Relaxed structures: amorphous Co59B24Ni17

A learned potential made each cell by melting and quenching, and DFT then relaxed it at 0 K.

A cell of the glass, with its volume free (B24Co58Ni17), relaxed in r2SCAN:
99
Lattice="9.8117 0 0 0 9.8117 0 0 0 9.8117" pbc="T T T"
Co 6.495 9.449 0.005
Ni 1.192 1.101 0.131
B 5.01 2.723 0.084
Ni 8.671 4.01 0.054
Co 1.273 3.668 0.33
Co 4.27 8.882 0.44
Co 8.451 0.582 0.515
Co 0.169 6.041 0.581
Ni 2.422 7.399 0.636
Co 0.324 8.64 0.747
Co 3.513 1.381 0.751
Co 4.489 6.2 0.85
B 9.7 2.313 1.046
Co 6.33 3.858 1.029
Co 7.97 7.71 1.001
B 6.415 6.488 1.436
Co 5.766 1.327 1.547
Co 3.893 3.738 1.531
Ni 7.982 5.338 1.872
Co 1.985 5.338 1.965
Ni 2.331 9.561 1.958
Co 1.734 2.275 2.14
Co 7.99 2.436 2.052
B 1.077 7.218 2.062
Co 5.732 8.276 2.233
B 4.264 0.002 2.346
Co 0.083 0.562 2.394
Co 0.017 3.974 2.394
B 9.281 8.051 2.593
Co 7.684 9.59 2.719
Co 3.595 7.47 2.83
B 3.707 5.352 2.874
Co 5.681 5.365 2.906
Co 3.674 1.85 3.217
Co 5.965 3.015 3.345
Co 9.783 6.163 3.41
Co 7.483 7.003 3.46
Co 1.347 8.246 3.692
Co 5.581 0.531 3.809
B 7.401 1.701 3.853
Ni 1.768 3.542 4.112
Co 7.863 4.495 4.092
B 8.893 0.715 4.165
B 6.548 8.592 4.153
Co 1.324 0.86 4.312
Co 9.266 2.642 4.312
Co 3.462 9.409 4.343
Ni 2.368 5.945 4.404
B 4.423 5.992 4.358
Co 4.065 4.019 4.486
Co 9.029 8.528 4.657
B 4.953 2.288 4.908
B 8.311 6.209 5.17
B 0.755 7.045 5.183
Co 6.098 5.489 5.341
B 2.481 7.834 5.262
Co 7.315 0.268 5.371
Co 3.063 1.863 5.541
Co 0.196 5 5.541
B 5.401 9 5.453
B 1.024 2.438 5.633
Co 6.957 2.81 5.71
Co 4.338 7.355 5.761
Co 6.997 7.656 5.886
Co 9.43 0.906 6.128
Ni 5.232 0.919 6.276
Co 1.068 8.886 6.356
Co 2.158 3.875 6.615
Co 9.142 3.177 6.725
Ni 1.975 6.462 6.736
B 8.442 8.983 6.726
Co 3.281 9.3 6.687
Co 4.023 5.299 6.752
Co 9.309 7.107 6.777
Ni 4.691 3.084 6.886
Co 7.901 5.194 7.022
B 6.015 4.527 7.142
Ni 1.56 1.435 7.423
B 3.567 1.334 7.47
Co 5.832 6.512 7.652
Co 5.476 8.793 7.699
Ni 7.428 0.739 7.787
Ni 0.383 5.019 8.069
B 1.114 3.186 8.213
Ni 6.97 3.18 8.254
Co 3.715 7.285 8.337
Ni 9.64 9.527 8.311
Co 7.663 7.995 8.383
Co 0.977 7.416 8.606
Ni 5.152 1.266 8.659
Co 9.226 2.101 8.741
B 8.786 6.285 8.667
Co 3.112 2.842 8.812
Co 2.413 9.307 8.828
Ni 4.88 4.506 8.924
Co 2.589 5.337 9.101
Co 7.025 5.719 9.44
B 6.916 1.883 9.75
B 5.932 7.492 9.754

A cell of the glass, with its volume free (B24Co60Ni17), relaxed in r2SCAN:
101
Lattice="9.8794 0 0 0 9.8794 0 0 0 9.8794" pbc="T T T"
Co 8.056 3.938 0.009
B 6.054 9.429 0.028
Co 5.792 4.996 0.177
Co 4.762 1.081 0.276
Ni 0.054 7.632 0.4
Ni 2.203 3.819 0.495
B 0.765 0.686 0.852
B 8.02 2.051 0.951
Co 0.145 5.22 1.098
B 4.429 6.747 1.144
Co 0.044 2.662 1.15
B 3.912 2.797 1.198
Co 6.022 2.858 1.155
Co 7.761 6.074 1.203
Ni 2.599 1.189 1.296
Co 8.876 0.237 1.474
Ni 2.387 6.755 1.463
Co 3.858 8.974 1.617
Co 6.133 8.083 1.747
Co 6.583 0.567 1.865
Co 4.065 4.765 1.879
B 5.799 6.08 1.996
B 8.58 4.22 2.093
B 1.811 4.865 2.138
Co 1.293 9.005 2.153
Ni 8.604 7.927 2.499
Co 4.576 1.446 2.709
Co 2.572 3.027 2.795
Co 6.589 4.475 2.786
Co 8.175 2.395 2.918
Ni 0.683 1.345 3.042
Ni 0.609 6.516 3.02
Ni 4.34 6.895 3.2
B 6.193 2.533 3.298
B 7.075 9.011 3.327
Co 0.392 3.864 3.385
Co 2.797 0.324 3.683
Co 6.747 6.866 3.711
B 0.327 8.366 3.748
Co 2.725 5.251 3.826
Ni 5.079 9.141 3.801
Co 8.513 5.377 3.902
Co 8.819 9.863 3.909
Co 4.522 3.51 3.999
Co 2.313 7.897 4.071
Ni 6.712 0.959 4.394
Ni 1.86 2.314 4.934
Co 7.129 3.55 4.991
Co 5.339 5.399 4.998
B 5.112 7.478 4.969
Co 9.155 2.257 5.105
Co 9.083 7.518 5.136
Co 4.402 1.433 5.171
Ni 0.832 5.591 5.186
Co 0.963 9.64 5.225
Co 6.905 8.487 5.392
B 9.019 4.387 5.608
Co 3.402 6.596 5.69
B 2.656 0.735 5.793
Co 3.098 4.291 5.94
B 5.724 0.14 6.035
Co 3.962 9.006 6.034
Co 7.375 5.871 6.064
Co 8.518 0.048 6.24
Ni 5.134 3.328 6.359
Co 0.926 3.726 6.631
Co 1.183 7.48 6.597
Co 6.887 1.736 6.652
Co 0.47 1.472 6.979
B 1.964 5.625 7.026
Co 5.555 7.421 6.985
B 0.256 9.178 7.073
Co 2.803 2.272 7.221
Ni 9.466 5.632 7.267
Co 8.461 3.409 7.367
Co 2.176 9.7 7.488
Ni 4.904 5.291 7.575
Co 8.586 7.803 7.6
Co 4.915 1.257 7.696
B 8.431 1.343 7.78
Co 6.726 9.318 7.829
Co 3.177 7.346 7.852
B 2.396 4.252 8.206
Co 6.294 3.428 8.353
Co 7.281 5.873 8.445
B 0.845 8.194 8.439
Co 4.341 9.133 8.673
Co 0.353 3.959 8.891
Co 1.342 6.188 8.89
Ni 9.499 9.867 8.928
B 3.161 0.913 8.954
Co 4.08 3.176 9.021
Ni 1.375 1.774 9.172
B 9.075 2.208 9.169
Co 7.109 1.301 9.303
B 9.102 5.929 9.314
Co 3.559 5.55 9.449
Co 5.556 7.292 9.369
B 3.479 7.6 9.848
Co 7.705 8.267 9.836
Co 2.065 9.065 9.801

A cell of the glass, with its volume free (B24Co58Ni17), relaxed in r2SCAN:
99
Lattice="9.7803 0 0 0 9.7803 0 0 0 9.7803" pbc="T T T"
B 3.216 1.815 0.11
B 1.609 5.612 0.141
Co 5.082 8.16 0.216
Co 0.373 9.281 0.213
Co 7.896 1.69 0.285
Co 0.566 2.236 0.285
B 8.757 3.565 0.492
B 5.827 0.164 0.567
B 1.97 0.656 0.784
Co 7.674 8.956 0.836
Co 7.984 5.352 1.01
Co 9.638 7.025 0.966
Ni 6.543 3.588 1.346
Co 5.64 6.136 1.434
Co 4.316 2.903 1.528
Co 3.936 0.461 1.65
Co 2.012 6.903 1.64
Ni 0.739 4.573 1.715
Ni 3.42 5.054 1.667
B 3.654 8.14 1.684
Co 9.401 0.868 2.066
Co 6.485 1.185 2.072
B 9.357 8.611 2.132
Co 2.076 2.222 2.203
Co 8.702 3.098 2.441
Co 1.691 9.204 2.371
Co 5.683 8.607 2.495
Co 7.724 7.252 2.553
B 9.025 5.625 2.709
B 7.803 9.386 2.822
B 5.142 4.774 2.916
Co 3.822 6.853 3.238
B 3.969 1.921 3.291
B 3.615 8.944 3.326
Co 7.222 4.85 3.366
B 1.443 3.744 3.493
Co 0.224 7.187 3.518
Co 5.794 2.886 3.572
Ni 3.494 3.854 3.702
Co 1.877 5.678 3.683
Ni 7.907 1.219 4.024
Co 5.925 6.643 3.983
Co 0.532 2.032 4.065
Co 9.722 9.45 4.135
Co 5.182 0.544 4.156
Co 2.585 0.781 4.298
B 7.892 3.163 4.356
Co 9.533 4.496 4.386
Ni 2.107 8.14 4.57
Co 7.118 8.652 4.598
Ni 8.214 6.532 4.886
Co 4.471 8.244 5.098
Co 5.343 4.696 5.176
Co 4.145 2.42 5.443
Co 1.849 3.725 5.531
Co 6.514 2.073 5.647
Ni 3.282 6.09 5.565
Co 7.566 4.399 5.938
Ni 0.909 6.092 5.945
Ni 9.011 2.514 6.013
Co 9.702 8.13 6.092
Ni 0.893 0.613 6.188
Co 8.248 0.205 6.277
B 2.317 1.928 6.315
B 3.691 4.195 6.327
Co 6.157 6.933 6.284
Co 5.928 9.555 6.392
Co 3.66 0.388 6.51
B 7.741 8.005 6.579
B 0.123 4.405 6.693
Ni 2.222 8.412 6.904
Co 8.529 6.053 7.236
B 5.228 1.497 7.337
Co 5.582 3.506 7.286
B 6.516 5.316 7.404
Co 4.564 5.605 7.505
B 2.863 6.752 7.507
Co 0.973 2.807 7.64
Co 2.177 4.899 7.679
Ni 4.48 7.988 7.678
Co 7.275 1.95 7.77
Co 3.491 2.63 7.891
B 0.678 9.009 7.935
Co 9.32 0.904 8.238
Ni 8.629 8.228 8.388
Ni 1.957 0.79 8.471
Co 0.99 6.958 8.467
Co 6.661 9.533 8.523
B 8.942 2.87 8.581
Co 4.27 0.324 8.834
Co 7.388 4.176 8.785
Ni 6.632 6.656 8.908
Co 0.051 4.705 8.986
B 8.652 6.359 9.16
Ni 3.422 6.34 9.43
Co 5.563 2.085 9.467
Co 4.974 4.48 9.492
Co 2.624 8.58 9.69
Co 2.423 3.694 9.751

A cell of the glass, with its volume free (B24Co60Ni17), relaxed in r2SCAN:
101
Lattice="9.8731 0 0 0 9.8731 0 0 0 9.8731" pbc="T T T"
Ni 1.082 2.535 0.083
Co 1.428 7.929 0.121
Ni 3.414 2.954 0.381
Co 0.501 0.283 0.505
Co 9.321 4.389 0.513
Co 7.215 7.762 0.451
Co 8.659 2.023 0.644
Co 4.194 5.191 0.596
B 5.3 6.891 0.639
Ni 1.791 4.809 0.696
B 9.054 8.657 0.77
Co 9.385 6.673 0.929
Co 6.773 5.553 0.974
Co 3.522 7.659 1.004
B 6.182 9.48 1.204
B 2.267 9.39 1.708
B 4.397 1.963 1.758
Ni 4.334 0.021 1.874
Co 7.535 3.586 1.896
Ni 6.461 1.448 2.036
Ni 2.353 1.508 2.086
Co 5.243 3.711 2.1
B 8.337 5.362 2.232
B 0.29 5.174 2.257
Co 0.552 8.525 2.309
Co 0.494 3.168 2.422
Co 1.858 6.451 2.382
Co 5.712 7.854 2.382
Co 7.954 9.188 2.395
Co 2.858 3.878 2.756
Co 4.307 5.963 2.799
Co 9.868 0.909 2.87
B 8.423 2.292 3.043
Ni 3.193 8.311 3.224
Co 9.254 6.67 3.406
Co 6.679 5.622 3.632
Ni 5.811 9.795 3.825
Co 4.347 2.131 3.867
B 4.732 4.163 3.906
Co 8.733 4.248 4.001
B 1.161 7.581 4.018
Co 6.655 2.947 4.065
Co 1.712 9.769 4.133
Co 1.126 4.909 4.155
Co 7.857 0.862 4.402
Co 1.912 2.205 4.379
B 9.658 2.431 4.438
Co 7.227 7.989 4.435
Co 9.352 8.937 4.461
Ni 2.775 6.593 4.737
Co 4.932 7.583 4.685
B 4.782 5.608 4.825
Co 3.856 0.066 5.033
B 8.176 6.107 4.989
Co 3.06 4.231 5.253
B 0.158 6.513 5.268
B 7.345 4.493 5.474
Co 5.373 3.881 5.829
Co 0.266 0.941 5.884
Co 5.913 1.485 5.97
Co 1.147 8.219 5.953
Co 8.249 2.657 6.053
Ni 0.799 3.431 6.091
B 2.263 0.488 6.153
Co 6.495 6.253 6.209
Co 5.737 9.008 6.24
Co 3.558 2.276 6.302
Ni 8.653 7.553 6.404
Ni 9.003 5.13 6.549
Ni 1.546 5.819 6.605
Co 7.849 0.193 6.695
Co 4.099 5.881 6.684
Co 3.366 8.121 6.771
B 9.591 9.203 6.967
B 5.182 7.44 7.383
Co 4.003 0.368 7.583
Co 6.876 4.203 7.593
Co 1.704 1.861 7.728
B 5.278 2.228 7.81
B 1.628 7.461 7.91
Co 1.529 9.461 7.929
B 6.112 0.335 7.961
Ni 7.016 8.096 7.983
Co 4.352 4.084 8.116
Co 9.391 3.369 8.223
Co 2.048 4.066 8.236
Co 9.446 1.003 8.309
Co 7.282 2.013 8.262
B 3.596 2.164 8.476
Co 0.544 5.871 8.74
Co 8.093 5.936 8.722
Co 5.668 6.059 8.686
Co 9.34 8.17 8.715
Co 3.04 6.288 8.767
B 3.061 8.431 8.793
Ni 5.035 8.59 9.196
B 7.743 3.754 9.449
Co 7.584 0.083 9.668
Ni 5.249 1.147 9.696
Co 2.853 0.418 9.791
Ni 5.894 3.439 9.756
